Relaxed structures from a DFT study of a free-standing 1.14 nm thick (112) film of Al3Ti (I4/mmm); D022 structure, 5 atomic layers

They can include metastable forms, forms that only their symmetry keeps from distorting, and reference structures, such as a clean host or a free molecule. Many lattices were held, and may come from another functional.

A film (15 Al and 5 Ti atoms), relaxed in PBEsol:
20
Lattice="5.0601 0 0 0 5.4055 0 0 0 24.1" pbc="T T F"
Al 4.239 2.703 7.379
Al 1.803 1.312 7.487
Al 1.803 4.094 7.487
Ti 4.378 0 7.572
Ti 0.732 2.703 9.733
Al 0.761 0 9.797
Al 3.275 1.346 9.756
Al 3.275 4.06 9.756
Ti 2.173 0 12.05
Al 4.703 1.35 12.05
Al 2.173 2.703 12.05
Al 4.703 4.056 12.05
Al 3.585 0 14.303
Al 1.071 1.346 14.344
Al 1.071 4.06 14.344
Ti 3.614 2.703 14.367
Ti 5.028 0 16.528
Al 2.543 1.312 16.613
Al 2.543 4.094 16.613
Al 0.107 2.703 16.721

A film (15 Al and 5 Ti atoms), relaxed in r2SCAN:
20
Lattice="5.0601 0 0 0 5.4055 0 0 0 24.1" pbc="T T F"
Al 4.206 2.703 7.373
Al 1.783 1.31 7.481
Al 1.783 4.095 7.481
Ti 4.357 0 7.551
Ti 0.717 2.703 9.728
Al 0.75 0 9.788
Al 3.26 1.346 9.751
Al 3.26 4.06 9.751
Ti 2.173 0 12.05
Al 4.703 1.348 12.05
Al 2.173 2.703 12.05
Al 4.703 4.058 12.05
Al 3.596 0 14.312
Al 1.086 1.346 14.349
Al 1.086 4.06 14.349
Ti 3.628 2.703 14.372
Ti 5.048 0 16.549
Al 2.562 1.31 16.619
Al 2.562 4.095 16.619
Al 0.14 2.703 16.727

A film (15 Al and 5 Ti atoms, net moment 1.3 μB), relaxed in r2SCAN:
20
Lattice="5.0601 0 0 0 5.4055 0 0 0 24.1" pbc="T T F"
Al 4.188 2.703 7.394
Ti 4.357 0 7.547
Al 1.786 1.31 7.487
Al 1.786 4.095 7.487
Ti 0.718 2.703 9.728
Al 0.748 0 9.792
Al 3.26 1.345 9.757
Al 3.26 4.061 9.757
Ti 2.173 0 12.05
Al 4.703 1.349 12.05
Al 2.173 2.703 12.05
Al 4.703 4.057 12.05
Al 3.597 0 14.308
Al 1.086 1.345 14.343
Al 1.086 4.061 14.343
Ti 3.628 2.703 14.372
Ti 5.049 0 16.553
Al 2.559 1.31 16.613
Al 2.559 4.095 16.613
Al 0.158 2.703 16.706
